Relaxed surfaces of Ni7Pt2B8 (C2/m)

Miller indices refer to the conventional cell with roughly a = 9.4 Å, b = 2.9 Å, c = 22.1 Å, beta = 81.6°. A slab's termination, or an adsorbate's site, needn't be the most stable one. Unless it was free, the lattice is the bulk crystal's, which may come from another functional.

A (001) slab (16 B, 14 Ni and 4 Pt atoms), relaxed in r2SCAN:
34
Lattice="2.9194 0 0 -1.4597 4.7163 0 0 0 34.7177" pbc="T T F"
Pt 1.46 3.328 7.262
Pt 1.46 0.863 8.253
B 1.46 4.312 9.026
B 1.46 2.588 9.458
Ni 0 1.246 10.419
Ni 0 3.773 10.527
B 1.46 2.449 11.328
B 1.46 0.735 11.877
Ni 1.46 4.071 12.644
Ni 0 1.957 12.872
B 1.46 0.573 13.648
B 0 3.584 14.169
Ni 1.46 2.198 14.962
Ni 0 0.086 15.161
B 0 3.42 15.945
B 0 1.712 16.47
Ni 1.46 0.327 17.259
Ni 1.46 2.933 17.459
B 0 1.549 18.247
B 1.46 4.557 18.772
Ni 0 3.174 19.556
Ni 1.46 1.062 19.756
B 1.46 4.393 20.549
B 1.46 2.688 21.069
Ni 0 1.304 21.845
Ni 0 3.905 22.073
B 1.46 2.525 22.841
B 1.46 0.811 23.39
Ni 1.46 4.204 24.191
Ni 0 2.015 24.299
B 1.46 0.672 25.26
B 0 3.664 25.691
Pt 1.46 2.398 26.465
Pt 0 4.649 27.456

A (001) slab with H added as an adsorbate (48 B, 1 H, 42 Ni and 12 Pt atoms), relaxed in r2SCAN with the first 51 atoms held:
103
Lattice="-4.3791 4.7163 0 -4.3791 -4.7163 0 0 0 34.7177" pbc="T T F"
Pt -5.839 -1.388 6.012
Pt -2.919 -1.388 6.012
Pt -4.379 3.328 6.012
Pt -7.299 0.863 7.003
Pt -4.379 0.863 7.003
Pt -1.46 0.863 7.003
B -5.839 -0.404 7.776
B -2.919 -0.404 7.776
B -4.379 4.312 7.776
B -5.839 -2.128 8.208
B -2.919 -2.128 8.208
B -4.379 2.588 8.208
Ni -4.379 -3.471 9.169
Ni -5.839 1.246 9.169
Ni -2.919 1.246 9.169
Ni -7.299 -0.943 9.277
Ni -4.379 -0.943 9.277
Ni -1.46 -0.943 9.277
B -5.839 -2.267 10.078
B -2.919 -2.267 10.078
B -4.379 2.449 10.078
B -7.299 0.735 10.627
B -4.379 0.735 10.627
B -1.46 0.735 10.627
Ni -5.839 -0.645 11.394
Ni -2.919 -0.645 11.394
Ni -4.379 4.071 11.394
Ni -4.379 -2.759 11.622
Ni -5.839 1.957 11.622
Ni -2.919 1.957 11.622
B -7.299 0.573 12.398
B -4.379 0.573 12.398
B -1.46 0.573 12.398
B -7.299 -1.132 12.919
B -4.379 -1.132 12.919
B -1.46 -1.132 12.919
Ni -5.839 -2.518 13.712
Ni -2.919 -2.518 13.712
Ni -4.379 2.198 13.712
Ni -4.379 -4.63 13.911
Ni -5.839 0.086 13.911
Ni -2.919 0.086 13.911
B -7.299 -1.297 14.695
B -4.379 -1.297 14.695
B -1.46 -1.297 14.695
B -4.379 -3.004 15.22
B -5.839 1.712 15.22
B -2.919 1.712 15.22
Ni -7.299 0.327 16.009
Ni -4.379 0.327 16.009
Ni -1.46 0.327 16.009
Ni -5.838 -1.782 16.212
Ni -2.92 -1.782 16.212
Ni -4.379 2.934 16.211
B -4.379 -3.165 16.997
B -5.84 1.552 16.997
B -2.918 1.552 16.997
B -5.839 -0.158 17.518
B -2.919 -0.158 17.518
B -4.379 4.56 17.518
Ni -7.297 -1.541 18.305
Ni -4.379 -1.539 18.308
Ni -1.461 -1.541 18.305
Ni -7.297 1.064 18.508
Ni -4.379 1.063 18.506
Ni -1.461 1.064 18.508
B -5.839 -0.321 19.296
B -2.919 -0.321 19.296
B -4.379 4.396 19.287
B -5.841 -2.025 19.82
B -2.918 -2.025 19.82
B -4.379 2.684 19.811
Ni -4.379 -3.405 20.596
Ni -5.842 1.302 20.598
Ni -2.916 1.302 20.598
Ni -7.313 -0.807 20.802
Ni -4.379 -0.808 20.823
Ni -1.445 -0.807 20.802
B -5.842 -2.182 21.591
B -2.916 -2.182 21.591
B -4.379 2.518 21.586
B -7.302 0.817 22.137
B -1.456 0.817 22.137
B -4.379 0.809 22.158
Ni -5.883 -0.521 22.907
Ni -2.875 -0.521 22.907
Ni -4.379 4.212 22.923
Ni -4.379 -2.688 23.047
Ni -5.843 2.02 23.047
Ni -2.915 2.02 23.047
B -7.316 0.684 24.026
B -4.379 0.666 23.964
B -1.442 0.684 24.026
B -7.316 -1.06 24.43
B -1.443 -1.06 24.43
B -4.379 -0.961 24.455
Pt -5.825 -2.28 25.2
Pt -2.933 -2.28 25.2
Pt -4.379 2.387 25.236
Pt -7.32 -0.039 26.178
Pt -1.438 -0.039 26.178
Pt -4.379 -0.055 26.305
H -4.379 -0.657 27.761

A (001) slab with H added as an adsorbate (48 B, 1 H, 42 Ni and 12 Pt atoms), relaxed in r2SCAN with the first 51 atoms held:
103
Lattice="-4.3791 4.7163 0 -4.3791 -4.7163 0 0 0 34.7177" pbc="T T F"
Pt -5.839 -1.388 6.012
Pt -2.919 -1.388 6.012
Pt -4.379 3.328 6.012
Pt -7.299 0.863 7.003
Pt -4.379 0.863 7.003
Pt -1.46 0.863 7.003
B -5.839 -0.404 7.776
B -2.919 -0.404 7.776
B -4.379 4.312 7.776
B -5.839 -2.128 8.208
B -2.919 -2.128 8.208
B -4.379 2.588 8.208
Ni -4.379 -3.471 9.169
Ni -5.839 1.246 9.169
Ni -2.919 1.246 9.169
Ni -7.299 -0.943 9.277
Ni -4.379 -0.943 9.277
Ni -1.46 -0.943 9.277
B -5.839 -2.267 10.078
B -2.919 -2.267 10.078
B -4.379 2.449 10.078
B -7.299 0.735 10.627
B -4.379 0.735 10.627
B -1.46 0.735 10.627
Ni -5.839 -0.645 11.394
Ni -2.919 -0.645 11.394
Ni -4.379 4.071 11.394
Ni -4.379 -2.759 11.622
Ni -5.839 1.957 11.622
Ni -2.919 1.957 11.622
B -7.299 0.573 12.398
B -4.379 0.573 12.398
B -1.46 0.573 12.398
B -7.299 -1.132 12.919
B -4.379 -1.132 12.919
B -1.46 -1.132 12.919
Ni -5.839 -2.518 13.712
Ni -2.919 -2.518 13.712
Ni -4.379 2.198 13.712
Ni -4.379 -4.63 13.911
Ni -5.839 0.086 13.911
Ni -2.919 0.086 13.911
B -7.299 -1.297 14.695
B -4.379 -1.297 14.695
B -1.46 -1.297 14.695
B -4.379 -3.004 15.22
B -5.839 1.712 15.22
B -2.919 1.712 15.22
Ni -7.299 0.327 16.009
Ni -4.379 0.327 16.009
Ni -1.46 0.327 16.009
Ni -5.838 -1.783 16.209
Ni -2.919 -1.783 16.211
Ni -4.38 2.934 16.209
B -4.379 -3.165 16.997
B -5.839 1.551 16.997
B -2.919 1.551 16.997
B -5.839 -0.158 17.52
B -2.919 -0.158 17.522
B -4.379 4.558 17.52
Ni -7.299 -1.539 18.302
Ni -4.379 -1.538 18.304
Ni -1.46 -1.538 18.304
Ni -7.299 1.065 18.505
Ni -4.38 1.066 18.502
Ni -1.459 1.066 18.502
B -5.838 -0.319 19.298
B -2.919 -0.32 19.301
B -4.379 4.398 19.298
B -5.838 -2.026 19.814
B -2.919 -2.023 19.82
B -4.38 2.69 19.814
Ni -4.376 -3.405 20.587
Ni -5.842 1.311 20.587
Ni -2.919 1.305 20.586
Ni -7.299 -0.804 20.815
Ni -4.384 -0.81 20.834
Ni -1.455 -0.81 20.834
B -5.84 -2.189 21.585
B -2.919 -2.18 21.597
B -4.378 2.528 21.585
B -7.299 0.823 22.145
B -4.386 0.812 22.124
B -1.453 0.812 22.124
Ni -5.88 -0.512 22.948
Ni -4.338 4.204 22.948
Ni -2.919 -0.518 22.967
Ni -2.919 2.017 23.034
Ni -4.376 -2.688 23.052
Ni -5.842 2.028 23.052
B -4.405 0.656 23.933
B -1.434 0.656 23.933
B -7.299 0.69 24.038
B -7.299 -1.096 24.458
B -4.429 -0.994 24.536
B -1.41 -0.994 24.536
Pt -5.847 -2.403 25.227
Pt -2.919 -2.265 25.219
Pt -4.371 2.313 25.227
Pt -7.299 -0.046 26.189
Pt -4.568 -0.125 26.38
Pt -1.271 -0.125 26.38
H -2.919 0.106 26.892

A (001) slab with S added as an adsorbate (48 B, 42 Ni, 12 Pt and 1 S atoms), relaxed in r2SCAN with the first 51 atoms held:
103
Lattice="-4.3791 4.7163 0 -4.3791 -4.7163 0 0 0 34.7177" pbc="T T F"
Pt -5.839 -1.388 6.012
Pt -2.919 -1.388 6.012
Pt -4.379 3.328 6.012
Pt -7.299 0.863 7.003
Pt -4.379 0.863 7.003
Pt -1.46 0.863 7.003
B -5.839 -0.404 7.776
B -2.919 -0.404 7.776
B -4.379 4.312 7.776
B -5.839 -2.128 8.208
B -2.919 -2.128 8.208
B -4.379 2.588 8.208
Ni -4.379 -3.471 9.169
Ni -5.839 1.246 9.169
Ni -2.919 1.246 9.169
Ni -7.299 -0.943 9.277
Ni -4.379 -0.943 9.277
Ni -1.46 -0.943 9.277
B -5.839 -2.267 10.078
B -2.919 -2.267 10.078
B -4.379 2.449 10.078
B -7.299 0.735 10.627
B -4.379 0.735 10.627
B -1.46 0.735 10.627
Ni -5.839 -0.645 11.394
Ni -2.919 -0.645 11.394
Ni -4.379 4.071 11.394
Ni -4.379 -2.759 11.622
Ni -5.839 1.957 11.622
Ni -2.919 1.957 11.622
B -7.299 0.573 12.398
B -4.379 0.573 12.398
B -1.46 0.573 12.398
B -7.299 -1.132 12.919
B -4.379 -1.132 12.919
B -1.46 -1.132 12.919
Ni -5.839 -2.518 13.712
Ni -2.919 -2.518 13.712
Ni -4.379 2.198 13.712
Ni -4.379 -4.63 13.911
Ni -5.839 0.086 13.911
Ni -2.919 0.086 13.911
B -7.299 -1.297 14.695
B -4.379 -1.297 14.695
B -1.46 -1.297 14.695
B -4.379 -3.004 15.22
B -5.839 1.712 15.22
B -2.919 1.712 15.22
Ni -7.299 0.327 16.009
Ni -4.379 0.327 16.009
Ni -1.46 0.327 16.009
Ni -5.839 -1.783 16.209
Ni -2.919 -1.783 16.209
Ni -4.379 2.933 16.21
B -4.379 -3.165 16.997
B -5.839 1.552 16.998
B -2.919 1.552 16.998
B -5.84 -0.157 17.521
B -2.919 -0.157 17.521
B -4.379 4.559 17.522
Ni -7.298 -1.537 18.304
Ni -4.379 -1.539 18.302
Ni -1.46 -1.537 18.304
Ni -7.298 1.067 18.502
Ni -4.379 1.068 18.503
Ni -1.46 1.067 18.502
B -5.839 -0.315 19.297
B -2.92 -0.315 19.297
B -4.379 4.394 19.299
B -5.84 -2.024 19.814
B -2.918 -2.024 19.814
B -4.379 2.695 19.827
Ni -4.379 -3.41 20.583
Ni -5.833 1.318 20.59
Ni -2.926 1.318 20.59
Ni -7.285 -0.808 20.831
Ni -4.379 -0.798 20.796
Ni -1.473 -0.808 20.831
B -5.834 -2.185 21.588
B -2.924 -2.185 21.588
B -4.379 2.546 21.611
B -7.285 0.811 22.111
B -1.473 0.811 22.111
B -4.379 0.835 22.155
Ni -5.769 -0.512 22.935
Ni -2.989 -0.512 22.935
Ni -4.379 4.188 22.927
Ni -4.379 -2.724 23.034
Ni -5.845 2.031 23.077
Ni -2.913 2.031 23.077
B -7.263 0.64 23.898
B -1.496 0.64 23.898
B -4.379 0.7 24.068
B -4.379 -1.107 24.446
B -7.246 -0.947 24.567
B -1.512 -0.947 24.567
Pt -5.831 -2.415 25.248
Pt -2.927 -2.415 25.248
Pt -4.379 2.472 25.239
Pt -4.379 -0.063 26.191
Pt -7.051 -0.215 26.485
Pt -1.707 -0.215 26.485
S -4.379 -3.548 27.128

A (001) slab with S added as an adsorbate (48 B, 42 Ni, 12 Pt and 1 S atoms), relaxed in r2SCAN with the first 51 atoms held:
103
Lattice="-4.3791 4.7163 0 -4.3791 -4.7163 0 0 0 34.7177" pbc="T T F"
Pt -5.839 -1.388 6.012
Pt -2.919 -1.388 6.012
Pt -4.379 3.328 6.012
Pt -7.299 0.863 7.003
Pt -4.379 0.863 7.003
Pt -1.46 0.863 7.003
B -5.839 -0.404 7.776
B -2.919 -0.404 7.776
B -4.379 4.312 7.776
B -5.839 -2.128 8.208
B -2.919 -2.128 8.208
B -4.379 2.588 8.208
Ni -4.379 -3.471 9.169
Ni -5.839 1.246 9.169
Ni -2.919 1.246 9.169
Ni -7.299 -0.943 9.277
Ni -4.379 -0.943 9.277
Ni -1.46 -0.943 9.277
B -5.839 -2.267 10.078
B -2.919 -2.267 10.078
B -4.379 2.449 10.078
B -7.299 0.735 10.627
B -4.379 0.735 10.627
B -1.46 0.735 10.627
Ni -5.839 -0.645 11.394
Ni -2.919 -0.645 11.394
Ni -4.379 4.071 11.394
Ni -4.379 -2.759 11.622
Ni -5.839 1.957 11.622
Ni -2.919 1.957 11.622
B -7.299 0.573 12.398
B -4.379 0.573 12.398
B -1.46 0.573 12.398
B -7.299 -1.132 12.919
B -4.379 -1.132 12.919
B -1.46 -1.132 12.919
Ni -5.839 -2.518 13.712
Ni -2.919 -2.518 13.712
Ni -4.379 2.198 13.712
Ni -4.379 -4.63 13.911
Ni -5.839 0.086 13.911
Ni -2.919 0.086 13.911
B -7.299 -1.297 14.695
B -4.379 -1.297 14.695
B -1.46 -1.297 14.695
B -4.379 -3.004 15.22
B -5.839 1.712 15.22
B -2.919 1.712 15.22
Ni -7.299 0.327 16.009
Ni -4.379 0.327 16.009
Ni -1.46 0.327 16.009
Ni -5.838 -1.783 16.212
Ni -2.919 -1.782 16.213
Ni -4.38 2.933 16.212
B -4.378 -3.164 16.998
B -5.84 1.552 16.998
B -2.92 1.551 16.996
B -5.839 -0.157 17.518
B -2.92 -0.156 17.52
B -4.379 4.559 17.518
Ni -7.299 -1.539 18.302
Ni -4.378 -1.536 18.307
Ni -1.461 -1.536 18.307
Ni -7.299 1.065 18.511
Ni -4.381 1.065 18.506
Ni -1.458 1.065 18.506
B -5.839 -0.319 19.294
B -2.92 -0.316 19.301
B -4.38 4.398 19.294
B -5.839 -2.028 19.816
B -2.92 -2.018 19.82
B -4.38 2.688 19.815
Ni -4.375 -3.403 20.595
Ni -5.844 1.313 20.595
Ni -2.92 1.306 20.595
Ni -7.299 -0.809 20.799
Ni -4.391 -0.804 20.827
Ni -1.449 -0.805 20.827
B -5.837 -2.187 21.592
B -2.92 -2.172 21.592
B -4.382 2.529 21.592
B -7.299 0.811 22.13
B -4.397 0.823 22.15
B -1.443 0.823 22.15
Ni -5.891 -0.514 22.919
Ni -2.92 -0.5 22.93
Ni -4.329 4.202 22.919
Ni -2.92 2.032 23.046
Ni -4.341 -2.688 23.058
Ni -5.879 2.029 23.058
B -4.426 0.665 23.964
B -1.415 0.665 23.964
B -7.3 0.676 24.064
B -7.3 -1.087 24.44
B -4.38 -0.982 24.489
B -1.46 -0.983 24.488
Pt -5.807 -2.337 25.206
Pt -4.413 2.377 25.206
Pt -2.92 -2.321 25.278
Pt -7.301 -0.107 26.203
Pt -4.36 -0.067 26.32
Pt -1.485 -0.065 26.319
S -2.922 -1.224 27.685

A (001) slab (48 B, 42 Ni and 12 Pt atoms), relaxed in r2SCAN with the first 51 atoms held:
102
Lattice="-4.3791 4.7163 0 -4.3791 -4.7163 0 0 0 34.7177" pbc="T T F"
Pt -5.839 -1.388 6.012
Pt -2.919 -1.388 6.012
Pt -4.379 3.328 6.012
Pt -7.299 0.863 7.003
Pt -4.379 0.863 7.003
Pt -1.46 0.863 7.003
B -5.839 -0.404 7.776
B -2.919 -0.404 7.776
B -4.379 4.312 7.776
B -5.839 -2.128 8.208
B -2.919 -2.128 8.208
B -4.379 2.588 8.208
Ni -4.379 -3.471 9.169
Ni -5.839 1.246 9.169
Ni -2.919 1.246 9.169
Ni -7.299 -0.943 9.277
Ni -4.379 -0.943 9.277
Ni -1.46 -0.943 9.277
B -5.839 -2.267 10.078
B -2.919 -2.267 10.078
B -4.379 2.449 10.078
B -7.299 0.735 10.627
B -4.379 0.735 10.627
B -1.46 0.735 10.627
Ni -5.839 -0.645 11.394
Ni -2.919 -0.645 11.394
Ni -4.379 4.071 11.394
Ni -4.379 -2.759 11.622
Ni -5.839 1.957 11.622
Ni -2.919 1.957 11.622
B -7.299 0.573 12.398
B -4.379 0.573 12.398
B -1.46 0.573 12.398
B -7.299 -1.132 12.919
B -4.379 -1.132 12.919
B -1.46 -1.132 12.919
Ni -5.839 -2.518 13.712
Ni -2.919 -2.518 13.712
Ni -4.379 2.198 13.712
Ni -4.379 -4.63 13.911
Ni -5.839 0.086 13.911
Ni -2.919 0.086 13.911
B -7.299 -1.297 14.695
B -4.379 -1.297 14.695
B -1.46 -1.297 14.695
B -4.379 -3.004 15.22
B -5.839 1.712 15.22
B -2.919 1.712 15.22
Ni -7.299 0.327 16.009
Ni -4.379 0.327 16.009
Ni -1.46 0.327 16.009
Ni -5.839 -1.783 16.21
Ni -2.919 -1.783 16.21
Ni -4.379 2.933 16.21
B -4.379 -3.165 16.998
B -5.839 1.551 16.998
B -2.919 1.551 16.998
B -5.839 -0.158 17.521
B -2.919 -0.158 17.521
B -4.379 4.558 17.521
Ni -7.298 -1.539 18.303
Ni -4.379 -1.539 18.303
Ni -1.46 -1.539 18.303
Ni -7.299 1.064 18.507
Ni -4.379 1.064 18.507
Ni -1.46 1.064 18.507
B -5.839 -0.32 19.297
B -2.919 -0.32 19.297
B -4.379 4.396 19.297
B -5.839 -2.026 19.816
B -2.919 -2.026 19.816
B -4.379 2.69 19.816
Ni -4.379 -3.409 20.592
Ni -5.839 1.307 20.592
Ni -2.919 1.307 20.592
Ni -7.299 -0.809 20.825
Ni -4.379 -0.809 20.825
Ni -1.46 -0.809 20.825
B -5.839 -2.188 21.588
B -2.919 -2.188 21.588
B -4.379 2.528 21.587
B -7.298 0.815 22.136
B -4.379 0.814 22.135
B -1.46 0.815 22.136
Ni -5.839 -0.51 22.94
Ni -2.919 -0.51 22.94
Ni -4.379 4.207 22.939
Ni -4.379 -2.696 23.045
Ni -5.837 2.02 23.046
Ni -2.921 2.02 23.046
B -7.298 0.673 24.005
B -4.379 0.673 24.005
B -1.461 0.673 24.005
B -7.3 -1.052 24.44
B -4.379 -1.051 24.44
B -1.459 -1.052 24.44
Pt -5.838 -2.32 25.213
Pt -2.92 -2.32 25.213
Pt -4.379 2.395 25.216
Pt -7.294 -0.069 26.204
Pt -4.379 -0.07 26.207
Pt -1.464 -0.069 26.204
